Relaxed structures: TiAl on In2AsP(001)

The contact is strained to fit the semiconductor's face, in one or more orientations, and the learned potential PET-MAD chose the terminations. DFT then relaxed each cell, with the semiconductor's middle held.

A periodic cell with two interfaces (Al25As22In36P20Ti30), relaxed in r2SCAN:
133
Lattice="8.4947 0 0 0 8.4958 0 -3.1398 1.3863 40.953" pbc="T T T"
As 2.124 4.248 1.5
As 6.371 4.248 1.5
As 2.124 8.496 1.5
As 6.371 8.496 1.5
In 2.124 2.124 3.049
In 6.371 2.124 3.049
In 2.124 6.372 3.049
In 6.371 6.372 3.049
P 0 2.124 4.501
P 4.247 2.124 4.501
P 0 6.372 4.501
P 4.247 6.372 4.501
In 0 4.248 5.954
In 4.247 4.248 5.954
In 0 8.496 5.954
In 4.247 8.496 5.954
As 2.124 4.248 7.501
As 6.371 4.248 7.501
As 2.124 8.496 7.501
As 6.371 8.496 7.501
In 2.123 2.126 9.063
In 6.369 2.127 9.052
In 2.122 6.368 9.063
In 6.369 6.367 9.051
P -0.016 2.095 10.518
P 4.26 2.096 10.52
P -0.016 6.383 10.52
P 4.26 6.385 10.52
In 0.181 4.238 11.938
In 4.062 4.24 11.938
In 0.05 8.486 12.09
In 4.191 8.486 12.092
Al 2.121 4.234 13.859
As 6.371 4.233 13.91
As 6.369 1.45 13.972
As 2.121 1.597 14.02
As 2.121 6.872 14.023
As 6.368 7.02 13.982
Ti 0.059 8.481 14.935
Ti 4.183 8.478 14.941
Ti -0.028 2.813 15.107
Ti 4.271 2.812 15.107
Ti -0.031 5.656 15.113
Ti 4.272 5.653 15.113
Al 6.367 1.382 16.539
Al 2.121 4.232 16.546
Al 2.122 1.403 16.552
Al 6.368 4.234 16.603
Al 2.122 7.057 16.559
Al 6.368 7.076 16.55
Ti -0.013 8.477 17.807
Ti 4.258 8.478 17.803
Ti -0.007 2.809 17.859
Ti 4.25 2.811 17.856
Ti -0.001 5.648 17.873
Ti 4.245 5.649 17.871
Al 2.122 1.386 19.26
Al 6.365 1.39 19.253
Al 2.121 4.237 19.269
Al 6.368 4.234 19.295
Al 2.121 7.058 19.273
Al 6.368 7.057 19.272
Ti 0.004 2.807 20.62
Ti 4.235 2.808 20.622
Ti -0.004 8.474 20.61
Ti 4.243 8.47 20.61
Ti -0.005 5.643 20.683
Ti 4.25 5.642 20.678
Al 2.132 1.388 22.017
Al 6.353 1.39 22
Al 2.127 4.243 22.017
Al 6.36 4.233 22.027
Al 2.127 7.04 22.011
Al 6.362 7.048 22.017
Ti -0.006 2.8 23.327
Ti -0.001 8.474 23.318
Ti 4.236 2.802 23.378
Ti 4.235 8.472 23.366
Ti -0.012 5.636 23.538
Ti 4.272 5.637 23.534
Al 6.327 1.388 24.72
Al 2.064 4.222 24.722
Al 2.065 7.053 24.718
Al 2.174 1.39 24.834
Al 6.414 4.202 24.765
Al 6.415 7.071 24.758
As 4.215 5.633 26.009
Ti -0.044 2.757 26.078
Ti -0.041 8.514 26.077
Ti 4.252 3.038 26.202
Ti 4.255 8.231 26.196
Ti 0.044 5.635 26.336
P 1.912 7.528 27.147
P -1.988 3.693 27.248
P 1.904 3.742 27.154
P -1.988 7.571 27.24
Ti 2.222 1.387 27.691
In -0.379 1.385 28.561
In 4.835 1.386 28.697
In 5.905 5.634 28.863
In 1.59 5.638 28.952
As 2.582 1.388 30.348
As 3.699 5.636 30.434
As -0.59 5.639 30.525
As -1.798 1.39 30.653
In 3.24 3.444 31.923
In 3.24 7.828 31.924
In -1.013 3.532 32.026
In -1.013 7.745 32.026
P 1.108 3.51 33.452
P 5.355 3.51 33.452
P 1.108 7.758 33.452
P 5.355 7.758 33.452
In 1.108 1.386 34.905
In 5.355 1.386 34.905
In 1.108 5.634 34.905
In 5.355 5.634 34.905
As -1.016 1.386 36.452
As 3.231 1.386 36.452
As -1.016 5.634 36.452
As 3.231 5.634 36.452
In -1.016 3.51 38.001
In 3.231 3.51 38.001
In -1.016 7.758 38.001
In 3.231 7.758 38.001
P 1.108 3.51 39.453
P 5.355 3.51 39.453
P 1.108 7.758 39.453
P 5.355 7.758 39.453
In 1.108 1.386 40.906
In 5.355 1.386 40.906
In 1.108 5.634 40.906
In 5.355 5.634 40.906

A periodic cell with two interfaces (Al15As10In18P11Ti21), relaxed in r2SCAN:
75
Lattice="4.2473 4.2479 0 -4.2473 4.2479 0 -0.1844 -1.1832 43.211" pbc="T T T"
As -2.124 4.248 1.5
As 2.124 4.248 1.5
In -2.124 2.124 3.049
In 2.124 2.124 3.049
P 0 2.124 4.501
P 0 6.372 4.501
In 0 0 5.954
In 0 4.248 5.954
As -2.124 4.248 7.501
As 2.124 4.248 7.501
In 2.118 2.102 9.042
In -2.149 2.164 9.079
P 0.013 1.929 10.484
P -0.02 6.157 10.504
In 3.263 4.141 11.724
In 0.283 3.1 12.71
Ti 0.81 5.872 12.741
P -3.067 3.786 13.604
As -1.468 6.14 13.765
As -1.724 1.594 14.933
Ti -0.978 3.989 15.225
Ti 0.713 1.053 15.372
Ti 1.75 3.595 15.396
Ti 0.213 6.795 15.513
Al 3.433 4.318 17.549
Al -1.682 6.025 17.503
Al 0.032 2.643 17.557
Al -2.5 3.508 17.574
Al 0.856 5.135 17.58
Ti 0.873 0.951 19.705
Ti -1.66 1.769 19.728
Ti 1.74 3.499 19.709
Ti 0.048 6.86 19.68
Ti -0.836 4.312 19.764
Al 0.034 2.623 21.799
Al -2.528 3.479 21.795
Al 3.439 4.328 21.791
Al 0.887 5.178 21.792
Al -1.661 6.03 21.795
Ti 1.755 3.477 23.837
Ti 0.883 0.944 23.893
Ti -1.691 1.777 23.883
Ti -0.804 4.311 23.857
Ti 0.033 6.885 23.872
Al 0.009 2.627 26.033
Al 0.89 5.21 26.029
Al -0.797 0.079 26.059
Al -2.52 3.471 26.125
Al -1.638 5.996 26.054
Ti 0.883 1.091 28.2
Ti -0.401 4.286 28.233
Ti -0.264 7 28.349
Ti -1.848 1.379 28.362
P 1.615 3.241 29.146
P -2.352 3.531 29.426
Ti -0.373 2.8 30.787
Ti -1.984 5.573 30.772
In 0.79 5.628 30.873
In -0.538 -0.018 31.002
As 1.627 3.13 32.593
As -2.108 3.122 32.663
In -2.308 5.266 34.245
In 1.944 5.248 34.28
P -0.184 0.941 35.71
P -0.184 5.189 35.71
In -0.184 3.065 37.163
In -0.184 7.313 37.163
As -2.308 3.065 38.71
As 1.939 3.065 38.71
In -2.308 5.189 40.259
In 1.939 5.189 40.259
P -0.184 0.941 41.711
P -0.184 5.189 41.711
In -0.184 3.065 43.164
In -0.184 7.313 43.164

A periodic cell with two interfaces (Al12As10In18P12Ti16), relaxed in r2SCAN:
68
Lattice="4.2473 4.2479 0 -4.2473 4.2479 0 0.0064 -0.0128 41.9631" pbc="T T T"
As -2.124 4.248 1.5
As 2.124 4.248 1.5
In -2.124 2.124 3.049
In 2.124 2.124 3.049
P 0 2.124 4.501
P 0 6.372 4.501
In 0 0 5.954
In 0 4.248 5.954
As -2.124 4.248 7.501
As 2.124 4.248 7.501
In -2.103 6.372 9.046
In 2.103 6.372 9.046
P 0 2.122 10.459
P 0 6.369 10.537
In 0 0.037 11.929
In 0.001 4.206 11.93
As -2.123 4.242 13.607
As 2.125 4.241 13.607
P 0.001 2.117 14.965
Ti -0.002 4.415 15.304
Ti -1.993 6.367 15.32
Ti 1.995 6.363 15.32
Ti 0.004 8.316 15.307
Al -2.122 4.24 17.277
Al 2.125 4.24 17.275
Al 0.001 6.364 17.315
Al 0.002 2.116 17.36
Ti 0.004 4.246 19.159
Ti -2.115 6.366 19.157
Ti 2.119 6.362 19.156
Ti -0.002 8.482 19.161
Al 0.001 2.118 21.017
Al -2.121 4.24 21.012
Al 2.124 4.24 21.034
Al 0.002 6.362 21.022
Ti -2.123 2.133 22.89
Ti -4.23 4.242 22.87
Ti -0.016 4.238 22.875
Ti -2.121 6.346 22.89
Al 2.127 4.24 24.647
Al 0.003 2.112 24.779
Al -2.129 4.24 24.784
Al 0.003 6.367 24.779
Ti -2.118 2.258 26.823
Ti -2.117 6.221 26.824
Ti -4.065 4.239 26.895
Ti -0.167 4.24 26.859
P 2.132 4.239 27.009
P 0.002 2.128 28.288
P 0.002 6.35 28.288
In 0.031 4.238 29.943
In 4.233 4.239 29.933
As -2.118 4.237 31.449
As 2.135 4.237 31.494
In -2.117 2.125 33.017
In -2.117 6.349 33.017
P 0.006 2.111 34.462
P 0.006 6.359 34.462
In 0.006 4.235 35.915
In 0.006 8.483 35.915
As -2.117 4.235 37.462
As 2.13 4.235 37.462
In -2.117 2.111 39.011
In -2.117 6.359 39.011
P 0.006 2.111 40.463
P 0.006 6.359 40.463
In 0.006 -0.013 41.916
In 0.006 4.235 41.916
